Relaxed crystal structures

LiTlBeF4 (P63), relaxed in HSE06:
{"group": "P6_3", "cell": {"a": 5.224, "c": 8.829}, "sites": [["Li", "2b", "1/3", "2/3", 0], ["Tl", "2a", 0, 0, 0.1914], ["Be", "2b", "1/3", "2/3", 0.3881], ["F", "2b", "1/3", "2/3", 0.2112], ["F", "6c", 0.0369, 0.4024, 0.4432]]}

LiTlSO4 (P63), relaxed in HSE06:
{"group": "P6_3", "cell": {"a": 5.302, "c": 8.869}, "sites": [["Li", "2b", "1/3", "2/3", 0], ["Tl", "2a", 0, 0, 0.1788], ["S", "2b", "1/3", "2/3", 0.3878], ["O", "2b", "1/3", "2/3", 0.2213], ["O", "6c", 0.0547, 0.4229, 0.4422]]}

KLiSO4 (P63), relaxed in HSE06:
{"group": "P6_3", "cell": {"a": 5.157, "c": 8.732}, "sites": [["Li", "2b", "1/3", "2/3", 0], ["K", "2a", 0, 0, 0.1848], ["S", "2b", "1/3", "2/3", 0.3888], ["O", "2b", "1/3", "2/3", 0.2199], ["O", "6c", 0.0583, 0.4013, 0.4437]]}

LiBaPO4 (P63), relaxed in HSE06:
{"group": "P6_3", "cell": {"a": 5.127, "c": 8.691}, "sites": [["Li", "2b", "1/3", "2/3", 0], ["Ba", "2a", 0, 0, 0.1915], ["P", "2b", "1/3", "2/3", 0.3958], ["O", "2b", "1/3", "2/3", 0.2181], ["O", "6c", 0.0532, 0.3768, 0.4507]]}

LiSiBO4 (I-4), relaxed in HSE06:
{"group": "I-4", "cell": {"a": 4.394, "c": 6.835}, "sites": [["B", "2a", 0, 0, 0], ["Si", "2c", 0, 0.5, 0.25], ["Li", "2d", 0, 0.5, 0.75], ["O", "8g", 0.1533, 0.2277, 0.122]]}

LiSiBO4 (I-4), relaxed in HSE06:
{"group": "I-4", "cell": {"a": 4.319, "c": 7.063}, "sites": [["B", "2a", 0, 0, 0], ["Si", "2c", 0, 0.5, 0.25], ["Li", "2b", 0, 0, 0.5], ["O", "8g", 0.1554, 0.2361, 0.1173]]}

LiBePO4 (Pc), relaxed in HSE06:
{"group": "Pn", "cell": {"a": 6.153, "b": 4.804, "c": 4.673, "beta": 90.42}, "sites": [["P", "2a", 0.125, 0.8145, 0], ["Be", "2a", 0.3749, 0.312, -0.0019], ["Li", "2a", 0.6241, 0.8111, 0.9911], ["O", "2a", 0.0823, 0.8048, 0.3231], ["O", "2a", 0.4202, 0.2816, 0.3396], ["O", "2a", 0.1708, 0.1167, 0.9092], ["O", "2a", 0.3251, 0.6361, 0.9293]]}

LiPOF4 (C2/c), relaxed in HSE06:
{"group": "C2/c", "cell": {"a": 6.006, "b": 8.97, "c": 6.195, "beta": 107.56}, "sites": [["Li", "4e", 0, 0.3183, 0.25], ["P", "4a", 0, 0, 0], ["O", "4e", 0, 0.9425, 0.25], ["F", "8f", 0.1062, 0.1625, 0.0968], ["F", "8f", 0.2316, 0.4346, 0.4501]]}

LiBePO4 (Pc), relaxed in HSE06:
{"group": "Pn", "cell": {"a": 6.241, "b": 4.771, "c": 4.681, "beta": 89.87}, "sites": [["P", "2a", 0.125, 0.812, 0], ["Be", "2a", 0.3749, 0.3142, 0.9995], ["Li", "2a", 0.8733, 0.3263, 0.9915], ["O", "2a", 0.09, 0.7676, 0.3218], ["O", "2a", 0.4272, 0.2957, 0.3403], ["O", "2a", 0.1609, 0.1229, 0.9344], ["O", "2a", 0.3217, 0.6398, 0.9086]]}

LiBePO4 (Cc), relaxed in HSE06:
{"group": "Cc", "cell": {"a": 4.482, "b": 8.22, "c": 7.654, "beta": 97.2}, "sites": [["Be", "4a", 0.465, 0.1372, 0], ["P", "4a", 0.4562, 0.18, 0.379], ["Li", "4a", 0.043, -0.0507, 0.1352], ["O", "4a", 0.3297, 0.1327, 0.1902], ["O", "4a", 0.1989, 0.2178, 0.4868], ["O", "4a", 0.6299, 0.0356, 0.4706], ["O", "4a", 0.6594, 0.3286, 0.3652]]}
